Relaxed structures from a DFT study of a vacancy of N beside a vacancy of N in free-standing monolayer h-BN

They can include metastable forms and reference structures, such as a clean host or a free molecule. Learned potentials proposed many of the starting structures, and made any amorphous part.

A slab (B144N142, charge +2), relaxed in r2SCAN+rVV10:
286
Lattice="29.9931 0 0 -14.9966 25.9748 0 0 0 16" pbc="T T F"
B 4.995 -0.001 8.007
B 7.493 0.001 8.008
B 9.994 0.002 8.008
B 12.498 0.003 8.007
B 15.002 0.004 8.01
B 17.507 0.006 8.016
B 20.012 0.009 8.023
B 22.519 0.013 8.026
B 25.026 0.018 8.022
B 27.535 0.034 8.013
N 2.407 1.433 8.007
N 4.952 1.443 8.008
N 7.472 1.444 8.009
N 9.983 1.445 8.007
N 12.492 1.446 8.007
N 15 1.447 8.01
N 17.509 1.449 8.017
N 20.019 1.453 8.023
N 22.535 1.459 8.026
N 25.065 1.47 8.021
N 27.648 1.532 8.012
B 1.175 2.137 8.005
B -1.128 2.233 8.006
B 3.71 2.16 8.007
B 6.226 2.163 8.007
B 8.735 2.164 8.006
B 11.241 2.165 8.005
B 13.746 2.166 8.007
B 16.25 2.168 8.012
B 18.755 2.17 8.019
B 21.262 2.174 8.023
B 23.773 2.179 8.021
B 26.294 2.184 8.014
N 1.162 3.557 8.001
N 3.698 3.591 8.003
N 6.217 3.601 8.003
N 8.728 3.605 8.001
N 11.236 3.607 8.001
N 13.743 3.608 8.004
N 16.249 3.61 8.01
N 18.755 3.612 8.015
N 21.262 3.615 8.017
N 23.771 3.617 8.014
N 26.289 3.615 8.007
B -0.061 4.278 7.998
B 2.469 4.312 7.999
B 4.977 4.321 8
B 7.483 4.325 7.999
B 9.988 4.327 7.998
B 12.491 4.328 8
B 14.994 4.33 8.005
B 17.496 4.332 8.01
B 19.997 4.335 8.013
B 22.496 4.34 8.011
B 24.987 4.352 8.005
B 27.423 4.402 7.999
N -0.055 5.697 7.99
N 2.46 5.737 7.992
N -2.492 5.773 7.989
N 4.97 5.755 7.993
N 7.478 5.764 7.992
N 9.984 5.768 7.992
N 12.488 5.77 7.995
N 14.993 5.771 8
N 17.496 5.773 8.005
N 19.998 5.775 8.006
N 22.5 5.777 8.001
N 24.999 5.777 7.995
B -1.254 6.51 7.985
B 1.226 6.462 7.988
B 3.731 6.479 7.989
B 6.235 6.486 7.989
B 8.737 6.489 7.988
B 11.239 6.491 7.99
B 13.74 6.492 7.995
B 16.241 6.494 8
B 18.74 6.497 8.002
B 21.237 6.501 8
B 23.73 6.508 7.993
B 26.218 6.518 7.987
N -3.752 7.937 7.979
N -1.256 7.923 7.978
N 1.225 7.896 7.982
N 3.727 7.912 7.984
N 6.231 7.923 7.983
N 8.734 7.929 7.982
N 11.237 7.932 7.984
N 13.74 7.934 7.989
N 16.241 7.935 7.995
N 18.743 7.937 7.996
N 21.243 7.939 7.992
N 23.742 7.94 7.985
B 2.486 8.64 7.981
B 4.988 8.647 7.981
B -2.507 8.668 7.976
B -0.003 8.656 7.978
B 7.489 8.651 7.98
B 9.989 8.653 7.981
B 12.49 8.655 7.985
B 14.989 8.656 7.99
B 17.489 8.659 7.994
B 19.987 8.662 7.993
B 22.484 8.667 7.986
B 24.981 8.671 7.979
N -5.002 10.102 7.976
N -2.502 10.095 7.974
N -0.005 10.086 7.976
N 2.487 10.078 7.978
N 4.987 10.085 7.978
N 7.487 10.091 7.977
N 9.988 10.095 7.977
N 12.489 10.097 7.981
N 14.99 10.098 7.986
N 17.491 10.1 7.99
N 19.991 10.102 7.989
N 22.491 10.103 7.983
B -3.755 10.829 7.975
B -1.251 10.823 7.975
B 1.248 10.817 7.977
B 3.742 10.812 7.978
B 6.242 10.815 7.977
B 8.741 10.817 7.976
B 11.241 10.818 7.978
B 13.74 10.819 7.982
B 16.239 10.82 7.987
B 18.738 10.823 7.989
B 21.237 10.827 7.986
B 23.736 10.829 7.98
N -6.251 12.266 7.981
N -3.75 12.263 7.978
N -1.25 12.258 7.977
N 1.248 12.255 7.978
N 3.744 12.253 7.978
N 6.242 12.257 7.976
N 8.742 12.26 7.976
N 11.241 12.261 7.977
N 13.741 12.262 7.98
N 16.241 12.263 7.984
N 18.741 12.264 7.986
N 21.242 12.266 7.985
B -5.002 12.991 7.981
B -2.5 12.989 7.979
B 0.001 12.986 7.979
B 2.499 12.983 7.979
B 4.996 12.982 7.978
B 7.495 12.983 7.977
B 9.993 12.983 7.977
B 12.492 12.982 7.979
B 14.991 12.982 7.982
B 17.49 12.984 7.985
B 19.99 12.987 7.986
B 22.49 12.99 7.984
N -7.5 14.43 7.985
N -4.999 14.43 7.984
N -2.498 14.428 7.982
N 0.002 14.426 7.982
N 2.501 14.425 7.981
N 4.999 14.425 7.98
N 7.497 14.427 7.979
N 9.995 14.427 7.979
N 12.494 14.427 7.979
N 14.993 14.427 7.981
N 17.493 14.427 7.983
N 19.993 14.429 7.985
B 8.747 15.149 7.981
B 11.245 15.147 7.98
B 13.744 15.145 7.98
B 16.243 15.145 7.981
B 18.742 15.147 7.984
B -6.25 15.153 7.986
B -3.748 15.153 7.984
B -1.247 15.153 7.983
B 1.253 15.152 7.983
B 3.752 15.151 7.982
B 6.249 15.15 7.981
B 21.242 15.15 7.986
N -8.749 16.594 7.986
N -6.248 16.595 7.988
N -3.747 16.595 7.988
N -1.246 16.595 7.987
N 1.255 16.594 7.986
N 3.755 16.595 7.986
N 6.254 16.596 7.985
N 8.751 16.596 7.985
N 11.248 16.594 7.983
N 13.746 16.592 7.981
N 16.244 16.591 7.98
N 18.744 16.592 7.983
B -7.498 17.315 7.988
B -4.997 17.318 7.989
B -2.496 17.318 7.989
B 0.005 17.319 7.988
B 2.505 17.319 7.988
B 5.005 17.319 7.988
B 7.503 17.319 7.988
B 10 17.315 7.987
B 12.497 17.31 7.984
B 14.996 17.307 7.981
B 17.495 17.307 7.981
B 19.995 17.311 7.984
N -9.999 18.758 7.985
N -7.499 18.76 7.99
N -4.998 18.761 7.992
N -2.496 18.762 7.992
N 0.007 18.762 7.992
N 2.509 18.764 7.993
N 5.01 18.766 7.994
N 7.51 18.767 7.995
N 10.006 18.765 7.993
N 12.501 18.761 7.989
N 14.997 18.757 7.983
N 17.495 18.756 7.982
B -8.747 19.477 7.989
B -6.247 19.481 7.993
B -3.746 19.483 7.994
B -1.244 19.484 7.994
B 1.258 19.485 7.995
B 3.759 19.487 7.996
B 6.259 19.487 7.998
B 8.758 19.487 7.998
B 11.254 19.479 7.995
B 13.75 19.47 7.988
B 16.248 19.467 7.983
B 18.747 19.471 7.984
N -11.249 20.921 7.988
N -8.751 20.925 7.993
N -6.25 20.927 7.997
N -3.748 20.928 7.998
N -1.244 20.929 7.998
N 1.26 20.93 8
N 3.764 20.933 8.002
N 6.268 20.936 8.006
N 8.768 20.94 8.006
N 11.262 20.935 8.002
N 13.753 20.926 7.993
N 16.248 20.921 7.987
B -9.996 21.638 7.993
B -7.497 21.644 7.997
B -4.997 21.648 7.999
B -2.495 21.649 8
B 12.507 21.641 8.001
B 15.002 21.626 7.992
B 17.5 21.628 7.989
B 0.008 21.65 8.001
B 2.51 21.652 8.004
B 5.013 21.654 8.008
B 7.515 21.656 8.01
B 10.014 21.655 8.008
N -12.498 23.086 7.995
N -10.005 23.09 7.998
N -7.505 23.092 8.002
N -5.002 23.093 8.003
N -2.497 23.093 8.003
N 0.008 23.095 8.005
N 2.515 23.097 8.009
N 5.021 23.102 8.015
N 7.528 23.107 8.018
N 10.032 23.115 8.015
N 12.519 23.107 8.007
N 15.003 23.09 7.998
B -11.243 23.799 7.999
B -8.748 23.808 8.003
B -6.249 23.812 8.005
B -3.748 23.813 8.005
B -1.245 23.814 8.005
B 1.259 23.816 8.009
B 3.764 23.818 8.014
B 6.268 23.821 8.02
B 8.772 23.824 8.02
B 11.274 23.827 8.014
B 13.763 23.792 8.004
B 16.254 23.775 7.998
N -13.742 25.26 8.002
N -11.262 25.255 8.004
N -8.764 25.257 8.007
N -6.259 25.257 8.008
N -3.754 25.257 8.007
N -1.247 25.258 8.008
N 1.261 25.26 8.012
N 3.769 25.263 8.019
N 6.28 25.269 8.025
N 8.792 25.279 8.025
N 11.306 25.301 8.018
N 13.775 25.288 8.007
B 15.024 25.877 8.005
B -12.485 25.963 8.005

A slab (B81N79, charge +1, net moment 1 μB), relaxed in rev-vdW-DF2:
160
Lattice="22.5838 0 0 -11.2919 19.5581 0 0 0 16" pbc="T T F"
B 12.562 0.001 8.012
B 15.076 0.019 8.009
B 17.608 0.055 8.002
B 0.2 0.18 7.987
B 20.2 0.194 7.994
N 2.54 1.379 7.986
N 5.039 1.417 7.99
N 7.539 1.432 7.998
N 10.04 1.442 8.005
N 12.542 1.452 8.009
N 15.047 1.469 8.008
N 17.56 1.503 8.003
N 20.165 1.733 7.995
B 1.206 1.896 7.987
B 3.782 2.123 7.987
B 6.285 2.151 7.993
B 8.785 2.165 8
B 11.283 2.176 8.006
B 13.78 2.188 8.007
B 16.275 2.209 8.006
B 18.76 2.255 8.002
B -1.575 2.897 7.993
N 1.173 3.399 7.988
N 3.738 3.562 7.988
N 6.257 3.6 7.992
N 8.764 3.616 7.998
N 11.264 3.627 8.002
N 13.756 3.637 8.004
N 16.234 3.652 8.005
N 18.681 3.681 8.007
B -0.043 4.14 7.989
B 2.46 4.219 7.988
B 4.998 4.309 7.99
B 7.509 4.336 7.994
B 10.01 4.351 7.998
B 12.503 4.363 8.002
B 14.984 4.377 8.003
B 17.442 4.405 8.005
B 19.905 4.359 8.001
N -0.074 5.606 7.991
N 2.45 5.677 7.99
N -2.568 5.758 7.998
N 4.983 5.755 7.99
N 7.498 5.786 7.992
N 10.004 5.802 7.995
N 12.504 5.812 7.998
N 15.001 5.822 8
N 17.496 5.831 8.001
B -1.287 6.439 7.994
B 1.201 6.398 7.991
B 3.719 6.451 7.991
B 6.242 6.502 7.991
B 8.751 6.524 7.993
B 11.252 6.537 7.995
B 13.749 6.546 7.997
B 18.757 6.526 7.999
B 16.243 6.557 7.999
N -1.272 7.886 7.996
N 1.219 7.863 7.995
N 3.729 7.907 7.994
N -3.792 7.957 7.997
N 6.245 7.952 7.992
N 8.753 7.975 7.992
N 11.258 7.987 7.992
N 13.762 7.992 7.994
N 16.271 7.992 7.996
B -0.014 8.626 7.997
B 2.479 8.627 7.996
B -2.522 8.654 7.997
B 4.989 8.665 7.994
B 7.5 8.696 7.992
B 10.006 8.711 7.991
B 12.509 8.717 7.992
B 15.016 8.717 7.994
B 17.535 8.697 7.996
N -5.029 10.136 7.996
N -2.508 10.099 8
N -0.002 10.08 8.002
N 2.498 10.088 8.001
N 5.005 10.122 7.998
N 7.511 10.151 7.993
N 10.015 10.164 7.991
N 12.521 10.166 7.99
N 15.034 10.159 7.993
B -3.762 10.842 7.999
B -1.248 10.825 8.003
B 1.254 10.824 8.004
B 3.755 10.843 8.002
B 6.261 10.873 7.997
B 8.765 10.891 7.992
B 11.27 10.893 7.99
B 13.779 10.886 7.991
B 16.299 10.868 7.995
N -6.271 12.311 7.995
N -3.75 12.288 8.002
N -1.238 12.276 8.007
N 1.269 12.281 8.009
N 3.775 12.303 8.006
N 6.281 12.334 7.999
N 8.78 12.349 7.993
N 11.281 12.347 7.989
N 13.792 12.333 7.99
B -7.526 13.039 7.992
B -5.005 13.019 7.999
B -2.49 13.01 8.006
B 0.018 13.011 8.01
B 2.523 13.025 8.01
B 5.03 13.055 8.004
B 7.535 13.082 7.996
B 10.034 13.081 7.99
B 12.54 13.065 7.989
N -7.513 14.484 7.991
N -4.994 14.464 7.999
N -2.482 14.46 8.008
N 0.028 14.464 8.013
N 2.539 14.482 8.013
N 5.054 14.518 8.006
N 7.561 14.55 7.997
N 10.049 14.544 7.99
N 12.55 14.518 7.988
B -8.764 15.213 7.988
B -6.246 15.188 7.994
B -3.735 15.186 8.004
B -1.226 15.189 8.012
B 1.282 15.201 8.014
B 3.793 15.226 8.011
B 6.31 15.27 8.002
B 8.815 15.295 7.993
B 11.305 15.261 7.988
N -6.234 16.632 7.993
N -3.729 16.635 8.003
N -1.223 16.641 8.012
N -8.751 16.66 7.987
N 1.288 16.655 8.015
N 3.807 16.682 8.011
N 6.338 16.739 8.003
N 11.32 16.726 7.987
N 8.85 16.779 7.993
B -7.48 17.35 7.989
B -9.994 17.398 7.986
B -4.979 17.357 7.998
B -2.476 17.364 8.007
B 0.029 17.374 8.014
B 2.54 17.39 8.013
B 5.061 17.422 8.007
B 7.598 17.497 7.998
B 10.111 17.523 7.99
N -9.967 18.844 7.985
N -7.461 18.793 7.988
N -4.977 18.807 7.996
N -2.48 18.816 8.006
N 0.024 18.826 8.012
N 2.537 18.844 8.013
N 5.067 18.878 8.007
N 7.636 18.982 7.998
N 10.173 19.047 7.989
B -8.691 19.5 7.986
B -6.22 19.527 7.991
B -3.731 19.539 8
B -1.234 19.548 8.008

A slab (B144N142, charge +1, net moment 1 μB), relaxed in r2SCAN+rVV10:
286
Lattice="29.9931 0 0 -14.9966 25.9748 0 0 0 16" pbc="T T F"
B 17.503 0.003 8.014
B 20.004 0.013 8.024
B 22.513 0.03 8.024
B 25.038 0.063 8.014
B 0.204 0.18 7.983
B 27.622 0.196 8
N 2.534 1.372 7.971
N 5.023 1.408 7.967
N 7.515 1.423 7.97
N 10.008 1.431 7.977
N 12.502 1.437 7.988
N 14.996 1.442 8.003
N 17.49 1.448 8.019
N 19.986 1.457 8.028
N 22.484 1.472 8.026
N 24.988 1.504 8.013
N 27.583 1.727 7.999
B 1.205 1.884 7.981
B 3.771 2.11 7.971
B 6.267 2.137 7.971
B 8.76 2.151 7.976
B 11.253 2.158 7.985
B 13.745 2.163 7.998
B 16.237 2.169 8.014
B 18.729 2.175 8.026
B 21.219 2.186 8.029
B 23.707 2.206 8.019
B 26.183 2.25 8.003
B -1.567 2.881 7.996
N 1.166 3.38 7.987
N 3.725 3.542 7.978
N 6.238 3.578 7.976
N 8.741 3.594 7.981
N 11.239 3.602 7.99
N 13.734 3.608 8.004
N 16.227 3.613 8.019
N 18.716 3.619 8.031
N 21.198 3.628 8.032
N 23.668 3.642 8.019
N 26.104 3.669 7.998
B -0.042 4.122 7.994
B 2.451 4.194 7.985
B 4.982 4.282 7.98
B 7.49 4.308 7.981
B 9.99 4.321 7.988
B 12.485 4.329 8
B 14.977 4.335 8.014
B 17.466 4.341 8.028
B 19.949 4.35 8.034
B 27.319 4.348 7.996
B 22.421 4.363 8.027
B 24.869 4.39 8.01
N -0.08 5.58 7.997
N 2.436 5.644 7.991
N -2.563 5.738 7.999
N 4.964 5.72 7.987
N 7.476 5.749 7.988
N 9.979 5.764 7.995
N 12.477 5.773 8.006
N 14.972 5.779 8.02
N 17.464 5.785 8.032
N 19.953 5.791 8.036
N 22.439 5.8 8.028
N 24.922 5.809 8.012
B -1.288 6.413 8
B 1.192 6.364 7.996
B 3.703 6.411 7.992
B 6.222 6.459 7.991
B 8.728 6.48 7.995
B 11.228 6.493 8.004
B 13.723 6.501 8.016
B 16.215 6.507 8.029
B 18.705 6.514 8.036
B 21.191 6.522 8.034
B 23.674 6.532 8.022
B 26.175 6.502 8.007
N 1.204 7.82 8.001
N -3.784 7.926 8.011
N -1.276 7.851 8.004
N 3.707 7.857 7.998
N 6.218 7.9 7.998
N 8.724 7.923 8.002
N 11.224 7.937 8.01
N 13.722 7.945 8.022
N 16.217 7.95 8.032
N 18.711 7.955 8.038
N 21.205 7.959 8.035
N 23.701 7.96 8.024
B -2.521 8.62 8.009
B -0.023 8.585 8.004
B 2.461 8.576 8.002
B 4.965 8.607 8.001
B 7.472 8.637 8.003
B 9.975 8.655 8.009
B 12.473 8.665 8.019
B 14.968 8.672 8.029
B 17.462 8.677 8.036
B 19.956 8.681 8.037
B 22.451 8.683 8.03
B 24.957 8.665 8.018
N -0.016 10.031 8.008
N 2.473 10.028 8.007
N -5.018 10.097 8.02
N -2.511 10.058 8.012
N 4.972 10.054 8.007
N 7.475 10.081 8.01
N 9.976 10.099 8.015
N 12.474 10.11 8.023
N 14.971 10.116 8.032
N 17.468 10.119 8.037
N 19.966 10.12 8.037
N 22.468 10.117 8.03
B -3.76 10.802 8.016
B -1.257 10.779 8.011
B 1.235 10.767 8.009
B 3.725 10.773 8.009
B 6.225 10.796 8.011
B 8.727 10.817 8.015
B 11.226 10.83 8.021
B 13.723 10.837 8.028
B 16.22 10.841 8.034
B 18.717 10.842 8.036
B 21.217 10.84 8.033
B 23.723 10.828 8.025
N -3.751 12.242 8.016
N -1.251 12.222 8.012
N 1.243 12.215 8.012
N 3.737 12.223 8.014
N 6.235 12.243 8.016
N -6.258 12.264 8.023
N 8.734 12.263 8.019
N 11.231 12.276 8.023
N 13.728 12.282 8.029
N 16.226 12.284 8.033
N 18.725 12.282 8.033
N 21.228 12.277 8.03
B -5.001 12.975 8.018
B -2.497 12.959 8.013
B 0 12.95 8.012
B 2.493 12.951 8.013
B 4.988 12.963 8.016
B 7.486 12.981 8.019
B 9.984 12.996 8.022
B 12.481 13.004 8.026
B 14.978 13.007 8.029
B 17.476 13.005 8.03
B 19.978 13 8.029
B 22.484 12.99 8.024
N -7.5 14.429 8.018
N -4.994 14.414 8.013
N -2.491 14.402 8.01
N 0.007 14.396 8.011
N 2.503 14.399 8.014
N 5 14.412 8.018
N 7.497 14.43 8.021
N 9.993 14.445 8.022
N 17.483 14.448 8.024
N 19.986 14.44 8.022
N 12.487 14.452 8.024
N 14.984 14.452 8.025
B -6.244 15.141 8.012
B -3.74 15.131 8.008
B -1.239 15.126 8.008
B 1.257 15.126 8.011
B 3.753 15.135 8.016
B -8.751 15.152 8.016
B 6.249 15.15 8.02
B 8.746 15.166 8.022
B 11.242 15.176 8.022
B 13.737 15.177 8.022
B 16.235 15.172 8.021
B 18.737 15.163 8.019
N -8.744 16.592 8.007
N -6.237 16.582 8.004
N -3.734 16.574 8.002
N -1.234 16.57 8.003
N 1.265 16.573 8.009
N 3.763 16.583 8.016
N 6.262 16.6 8.021
N 8.759 16.617 8.021
N 11.252 16.627 8.019
N 13.745 16.626 8.016
N 16.241 16.618 8.013
N 18.743 16.605 8.01
B -9.993 17.315 8.003
B -7.487 17.304 8.001
B -4.983 17.299 7.999
B -2.482 17.296 7.999
B 0.017 17.297 8.003
B 2.515 17.304 8.011
B 5.013 17.318 8.018
B 7.512 17.337 8.021
B 14.995 17.345 8.01
B 17.495 17.331 8.006
B 10.008 17.352 8.019
B 12.501 17.354 8.015
N -7.48 18.745 7.992
N -4.978 18.741 7.991
N -2.478 18.74 7.992
N 0.022 18.743 7.998
N -9.986 18.756 7.993
N 2.522 18.751 8.008
N 5.023 18.766 8.017
N 7.526 18.788 8.02
N 10.024 18.807 8.017
N 12.512 18.808 8.01
N 15.002 18.795 8.003
N 17.5 18.776 7.996
B -11.234 19.48 7.99
B -8.728 19.465 7.988
B -6.227 19.462 7.988
B -3.727 19.462 7.988
B -1.228 19.464 7.993
B 1.271 19.47 8.002
B 3.771 19.482 8.012
B 6.273 19.5 8.019
B 8.776 19.526 8.018
B 11.272 19.542 8.012
B 13.76 19.53 8.004
B 16.255 19.506 7.995
N -11.226 20.921 7.98
N -8.721 20.906 7.979
N -6.222 20.905 7.98
N -3.724 20.906 7.983
N -1.225 20.909 7.989
N 1.275 20.916 7.999
N 3.777 20.929 8.012
N 6.284 20.949 8.019
N 8.794 20.981 8.018
N 11.293 21.004 8.009
N 13.771 20.988 7.998
N 16.26 20.956 7.987
B -12.47 21.647 7.979
B -9.966 21.623 7.975
B -7.468 21.624 7.976
B -4.971 21.627 7.979
B -2.475 21.63 7.984
B 0.023 21.635 7.993
B 2.523 21.644 8.006
B 5.026 21.659 8.016
B 7.534 21.682 8.019
B 10.045 21.721 8.013
B 12.542 21.739 8.003
B 15.021 21.697 7.99
N -12.46 23.089 7.971
N -9.956 23.063 7.967
N -7.464 23.067 7.97
N -4.971 23.071 7.975
N -2.476 23.075 7.982
N 0.022 23.081 7.993
N 2.523 23.09 8.007
N 5.029 23.105 8.018
N 7.543 23.131 8.021
N 10.068 23.183 8.013
N 12.572 23.216 8.001
N 15.032 23.158 7.986
B -13.697 23.824 7.976
B -11.195 23.776 7.966
B -8.707 23.784 7.967
B -6.216 23.791 7.972
B -3.724 23.796 7.978
B -1.229 23.801 7.988
B 1.269 23.807 8.001
B 3.77 23.817 8.015
B 6.277 23.833 8.021
B 8.793 23.862 8.018
B 11.324 23.931 8.007
B 13.828 23.952 7.993
N -11.178 25.212 7.962
N -8.705 25.227 7.964
N -6.219 25.235 7.97
N -3.729 25.241 7.978
N -1.235 25.246 7.989
N -13.672 25.264 7.973
N 1.262 25.252 8.004
N 3.764 25.262 8.018
N 6.273 25.278 8.025
N 8.796 25.31 8.02
N 11.358 25.41 8.007
N 13.886 25.47 7.992
B -12.401 25.916 7.967
B -9.942 25.943 7.963
B -7.462 25.955 7.968
B -4.975 25.962 7.975
B -2.484 25.967 7.985
B 0.01 25.972 7.999

A slab (B81N79), relaxed in rev-vdW-DF2:
160
Lattice="22.5838 0 0 -11.2919 19.5581 0 0 0 16" pbc="T T F"
B 0.224 0.218 7.634
N 2.574 1.371 7.588
N 5.061 1.411 7.599
B 1.23 1.891 7.612
B 3.8 2.119 7.595
B 6.298 2.149 7.626
N 1.211 3.381 7.619
N 3.758 3.557 7.605
N 6.269 3.599 7.633
B 2.462 4.2 7.613
B 5.004 4.306 7.619
N 2.449 5.665 7.62
N 4.985 5.754 7.623
B 3.708 6.439 7.621
B 6.238 6.502 7.643
N 3.725 7.901 7.627
N 6.243 7.955 7.642
B 2.464 8.61 7.648
B 4.981 8.662 7.633
N 5.002 10.124 7.636
B 3.748 10.839 7.646
B 6.257 10.88 7.644
N 6.281 12.344 7.646
N -6.222 16.628 7.632
N -8.742 16.663 7.622
N 11.322 16.748 7.642
B -7.47 17.349 7.611
B -9.986 17.413 7.62
B -4.969 17.353 7.637
N -7.442 18.787 7.588
N -4.962 18.802 7.622
N -9.952 18.851 7.601
B -8.673 19.5 7.588
B -6.206 19.524 7.6
B -3.72 19.537 7.649
N 7.553 1.429 7.65
N 10.047 1.442 7.725
B 8.793 2.166 7.691
N 8.77 3.618 7.698
B -0.075 4.032 7.663
B 7.514 4.338 7.665
N -0.083 5.564 7.708
N 7.5 5.79 7.668
B 1.173 6.358 7.659
B 8.75 6.529 7.704
N 1.209 7.843 7.671
N 8.751 7.982 7.698
B -0.028 8.595 7.726
B 7.496 8.702 7.664
B 10.003 8.719 7.732
N -0.007 10.063 7.714
N 2.494 10.079 7.655
N 7.509 10.159 7.657
N 10.012 10.174 7.711
B -1.251 10.808 7.746
B 1.246 10.81 7.681
B 8.763 10.903 7.675
B 11.268 10.905 7.73
N -1.237 12.266 7.722
N 1.268 12.273 7.683
N 3.775 12.305 7.655
N 13.791 12.34 7.734
N 8.779 12.363 7.663
N 11.279 12.359 7.699
B -7.523 13.041 7.722
B -5 13.013 7.733
B -2.487 13 7.725
B 0.018 13.002 7.7
B 2.522 13.023 7.672
B 5.029 13.064 7.654
B 7.535 13.1 7.653
B 10.033 13.1 7.673
B 12.54 13.077 7.7
N -7.509 14.485 7.676
N -4.987 14.459 7.691
N -2.476 14.453 7.7
N 0.032 14.459 7.698
N 2.542 14.483 7.685
N 5.057 14.529 7.668
N 12.551 14.529 7.668
N 7.564 14.569 7.657
N 10.05 14.563 7.66
B -8.76 15.221 7.655
B -6.239 15.185 7.665
B -3.728 15.179 7.684
B -1.221 15.184 7.697
B 1.285 15.2 7.698
B 3.796 15.235 7.687
B 6.314 15.294 7.671
B 8.819 15.327 7.659
B 11.306 15.284 7.656
N -3.719 16.629 7.663
N -1.216 16.637 7.695
N 1.293 16.655 7.715
N 3.811 16.691 7.716
N 6.344 16.762 7.698
N 8.856 16.81 7.667
B -2.468 17.36 7.677
B 0.035 17.373 7.714
B 2.545 17.397 7.735
B 5.067 17.444 7.732
B 7.607 17.542 7.703
B 10.117 17.571 7.658
N -2.47 18.812 7.676
N 0.029 18.825 7.733
N 10.185 19.091 7.672
B -1.226 19.548 7.712
B 12.568 0.004 7.78
B 15.082 0.031 7.839
B 17.617 0.089 7.845
B 20.216 0.287 7.755
N 12.542 1.455 7.823
B 11.287 2.178 7.785
N 11.263 3.63 7.804
B 10.013 4.355 7.751
N 10.003 5.807 7.752
B 11.25 6.543 7.811
N -1.282 7.856 7.815
N 11.254 7.995 7.792
B 12.507 8.724 7.829
N -2.509 10.085 7.808
N 12.518 10.174 7.782
N 15.031 10.163 7.845
B -3.759 10.83 7.81
B 13.779 10.892 7.787
B 16.3 10.866 7.823
N -6.269 12.31 7.756
N -3.747 12.28 7.753
N 2.54 18.848 7.782
N 5.069 18.894 7.798
N 7.644 19.022 7.759
N 15.042 1.475 7.94
N 20.156 1.797 7.886
B 13.78 2.192 7.913
B -1.583 3.091 7.871
B 12.501 4.367 7.887
N 12.498 5.818 7.891
B -1.305 6.381 7.865
N 13.756 8 7.914
B -2.524 8.628 7.876
B 15.015 8.72 7.926
N -5.031 10.134 7.864
N 17.554 1.52 8.013
N 13.745 3.641 7.963
B 13.745 6.552 7.965
N -3.8 7.952 8
N 16.263 7.997 8.014
B 17.535 8.692 7.966
B 16.274 2.217 8.064
B 18.77 2.282 8.124
B 14.974 4.38 8.086
N -2.594 5.747 8.104
N 14.987 5.829 8.084
B 18.756 6.514 8.138
B 16.238 6.559 8.124
N 16.208 3.656 8.192
B 19.893 4.314 8.218
B 17.423 4.403 8.32
N 17.477 5.839 8.251
N 18.638 3.686 8.412
